Relaxed structures: Fm-3m CaTe(100) on P-3m1 CaMg2Bi2(01-11)

6 cells of CaTe(100) on 3 of CaMg2Bi2(01-11), with [01-1] along [1-213]; the film is strained by +3.8% and −2.1% in the plane and −0.1% along its normal. The learned potential PET-MAD placed the film on the substrate, for up to three pairs of terminations. DFT then relaxed up to 6 Å on each side of the interface, with the rest of the substrate held and the rest of the film rigid, and the same atoms of each slab alone.

The interface (42 Bi, 57 Ca, 42 Mg and 36 Te atoms), relaxed in r2SCAN+rVV10:
177
Lattice="-2.367 8.6799 0 -14.2023 0 0 0 0 57.6" pbc="T T F"
Bi -11.834 5.555 6.884
Bi -7.1 5.555 6.884
Bi -2.366 5.555 6.884
Mg -14.201 5.758 8.48
Mg -9.467 5.758 8.48
Mg -4.733 5.758 8.48
Mg -11.834 7.734 8.671
Mg -7.1 7.734 8.671
Mg -2.366 7.734 8.671
Ca -11.832 3.083 8.887
Ca -7.098 3.083 8.887
Ca -2.364 3.083 8.887
Bi -11.833 0.003 10.019
Bi -7.099 0.003 10.019
Bi -2.365 0.003 10.019
Bi -14.202 3.921 10.817
Bi -9.468 3.921 10.817
Bi -4.734 3.921 10.817
Mg -14.2 6.594 12.09
Mg -9.466 6.594 12.09
Mg -4.731 6.594 12.09
Ca -14.199 0.971 12.257
Ca -9.465 0.971 12.257
Ca -4.731 0.971 12.257
Mg -11.835 4.152 12.431
Mg -7.101 4.152 12.431
Mg -2.367 4.152 12.431
Bi -11.835 6.763 13.83
Bi -7.101 6.763 13.83
Bi -2.367 6.763 13.83
Bi -11.835 1.986 14.371
Bi -7.101 1.986 14.371
Bi -2.367 1.986 14.371
Mg -11.835 4.597 15.77
Mg -7.101 4.597 15.77
Mg -2.367 4.597 15.77
Ca -14.202 7.746 15.907
Ca -9.468 7.746 15.907
Ca -4.734 7.746 15.907
Mg -14.202 2.216 16.044
Mg -9.468 2.216 16.044
Mg -4.734 2.216 16.044
Bi -14.202 4.827 17.444
Bi -9.468 4.827 17.444
Bi -4.734 4.827 17.444
Bi -14.202 0.049 17.984
Bi -9.468 0.049 17.984
Bi -4.734 0.049 17.984
Mg -14.202 2.66 19.384
Mg -9.468 2.66 19.384
Mg -4.734 2.66 19.384
Ca -11.835 5.809 19.521
Ca -7.101 5.809 19.521
Ca -2.367 5.809 19.521
Mg -11.835 0.279 19.658
Mg -7.101 0.279 19.658
Mg -2.367 0.279 19.658
Bi -11.835 2.89 21.057
Bi -7.101 2.89 21.057
Bi -2.367 2.89 21.057
Bi -14.202 6.793 21.598
Bi -9.468 6.793 21.598
Bi -4.734 6.793 21.598
Mg -11.835 0.724 22.997
Mg -7.101 0.724 22.997
Mg -2.367 0.724 22.997
Ca -14.202 3.873 23.135
Ca -9.468 3.873 23.135
Ca -4.734 3.873 23.135
Mg -11.835 7.022 23.272
Mg -7.101 7.022 23.272
Mg -2.367 7.022 23.272
Bi -14.202 0.954 24.671
Bi -9.468 0.954 24.671
Bi -4.734 0.954 24.671
Bi -11.835 4.856 25.212
Bi -7.101 4.856 25.212
Bi -2.367 4.856 25.212
Mg -11.846 7.476 26.579
Mg -7.062 7.472 26.571
Mg -2.368 7.469 26.562
Ca -7.082 1.937 26.744
Ca -11.866 1.942 26.759
Ca -2.345 1.936 26.753
Mg -4.727 5.036 26.924
Mg -9.468 5.069 26.931
Mg -14.21 5.059 26.952
Bi -14.262 7.748 28.229
Bi -9.407 7.737 28.204
Bi -4.696 7.695 28.203
Bi -14.242 2.888 28.947
Bi -9.491 2.866 28.905
Bi -4.67 2.87 28.884
Ca -11.822 8.523 30.011
Mg -7.078 3.621 30.212
Mg -11.858 3.676 30.321
Mg -4.609 5.611 30.302
Mg -14.233 5.694 30.298
Ca -6.886 8.622 30.306
Mg -9.43 5.755 30.37
Ca -2.586 8.651 30.431
Mg -2.385 3.249 30.764
Bi -7.002 5.881 31.794
Bi -2.292 5.873 31.919
Bi -11.832 6.025 31.862
Te -2.584 1.079 32.627
Te -12.978 1.837 34.55
Ca -1.47 3.635 34.479
Ca -2.653 7.601 34.627
Te -8.749 3.119 34.783
Ca -11.432 4.744 34.78
Te -9.662 7.79 34.81
Ca -5.917 1.954 34.87
Te -4.397 4.705 34.949
Ca -7.278 5.819 34.881
Ca -10.21 0.324 34.954
Te -14.109 6.288 35.029
Ca -12.99 1.865 37.847
Te -1.561 3.24 37.876
Te -2.775 7.683 37.888
Te -10.231 0.409 38.046
Te -5.838 1.839 37.979
Ca -8.665 3.261 37.975
Te -11.392 4.743 37.982
Ca -4.283 4.757 37.994
Ca -14.188 6.174 38.041
Te -7.047 6.231 38
Ca -9.82 7.644 37.951
Ca -3.105 0.421 38.163
Ca -10.222 0.407 41.156
Te -3.12 0.407 41.156
Te -12.983 1.853 41.156
Ca -5.882 1.853 41.156
Te -8.643 3.3 41.156
Ca -1.542 3.3 41.156
Ca -11.405 4.747 41.156
Te -4.304 4.747 41.156
Te -14.167 6.193 41.156
Ca -7.066 6.193 41.156
Te -9.827 7.64 41.156
Ca -2.726 7.64 41.156
Te -10.222 0.407 44.334
Ca -3.12 0.407 44.334
Ca -12.983 1.853 44.334
Te -5.882 1.853 44.334
Ca -8.643 3.3 44.334
Te -1.542 3.3 44.334
Te -11.405 4.747 44.334
Ca -4.304 4.747 44.334
Ca -14.167 6.193 44.334
Te -7.066 6.193 44.334
Ca -9.827 7.64 44.334
Te -2.726 7.64 44.334
Ca -10.214 0.411 47.533
Te -3.119 0.404 47.48
Te -12.982 1.85 47.48
Ca -5.875 1.857 47.533
Te -8.642 3.297 47.48
Ca -1.535 3.304 47.533
Te -4.303 4.744 47.48
Ca -11.398 4.751 47.533
Te -14.165 6.19 47.48
Ca -7.058 6.197 47.533
Te -9.826 7.637 47.48
Ca -2.719 7.644 47.533
Ca -3.116 0.404 50.565
Ca -12.979 1.85 50.565
Ca -8.639 3.297 50.565
Ca -4.3 4.743 50.565
Ca -14.162 6.19 50.565
Ca -9.823 7.637 50.565
Te -10.219 0.402 50.73
Te -5.879 1.849 50.73
Te -1.54 3.295 50.73
Te -11.402 4.742 50.73
Te -7.063 6.189 50.73
Te -2.723 7.635 50.73

The strained slab of Fm-3m CaTe(100) alone (36 Ca and 36 Te atoms), relaxed in r2SCAN+rVV10:
72
Lattice="-2.367 8.6799 0 -14.2023 0 0 0 0 30.24" pbc="T T F"
Te -3.107 0.413 7.136
Te -12.969 1.859 7.136
Te -8.63 3.306 7.136
Te -4.29 4.753 7.136
Te -14.153 6.199 7.136
Te -9.813 7.646 7.136
Ca -10.207 0.413 7.3
Ca -5.867 1.859 7.3
Ca -1.528 3.306 7.3
Ca -11.39 4.753 7.3
Ca -7.051 6.199 7.3
Ca -2.711 7.646 7.3
Ca -3.106 0.415 10.332
Ca -12.969 1.861 10.332
Ca -8.629 3.308 10.332
Ca -4.29 4.755 10.332
Ca -14.153 6.201 10.332
Ca -9.813 7.648 10.332
Te -10.209 0.414 10.385
Te -5.869 1.861 10.385
Te -1.53 3.308 10.385
Te -11.392 4.754 10.385
Te -7.053 6.201 10.385
Te -2.713 7.647 10.385
Ca -10.209 0.417 13.53
Te -3.108 0.417 13.53
Te -12.97 1.863 13.53
Ca -5.869 1.863 13.53
Te -8.631 3.31 13.53
Ca -1.53 3.31 13.53
Ca -11.393 4.757 13.53
Te -4.291 4.757 13.53
Te -14.154 6.203 13.53
Ca -7.053 6.203 13.53
Te -9.814 7.65 13.53
Ca -2.713 7.65 13.53
Te -10.209 0.417 16.709
Ca -3.108 0.417 16.709
Ca -12.97 1.863 16.709
Te -5.869 1.863 16.709
Ca -8.631 3.31 16.709
Te -1.53 3.31 16.709
Te -11.393 4.757 16.709
Ca -4.291 4.757 16.709
Ca -14.154 6.203 16.709
Te -7.053 6.203 16.709
Ca -9.814 7.65 16.709
Te -2.713 7.65 16.709
Ca -10.202 0.421 19.907
Te -3.106 0.414 19.854
Te -12.969 1.86 19.854
Ca -5.862 1.867 19.907
Te -8.63 3.307 19.854
Ca -1.522 3.314 19.907
Ca -11.385 4.761 19.907
Te -4.29 4.753 19.854
Te -14.153 6.2 19.854
Ca -7.046 6.207 19.907
Te -9.813 7.647 19.854
Ca -2.706 7.654 19.907
Ca -3.104 0.413 22.939
Ca -12.966 1.86 22.939
Ca -8.627 3.307 22.939
Ca -4.287 4.753 22.939
Ca -14.15 6.2 22.939
Ca -9.81 7.647 22.939
Te -10.206 0.412 23.104
Te -5.867 1.859 23.104
Te -1.527 3.305 23.104
Te -11.39 4.752 23.104
Te -7.05 6.199 23.104
Te -2.711 7.645 23.104
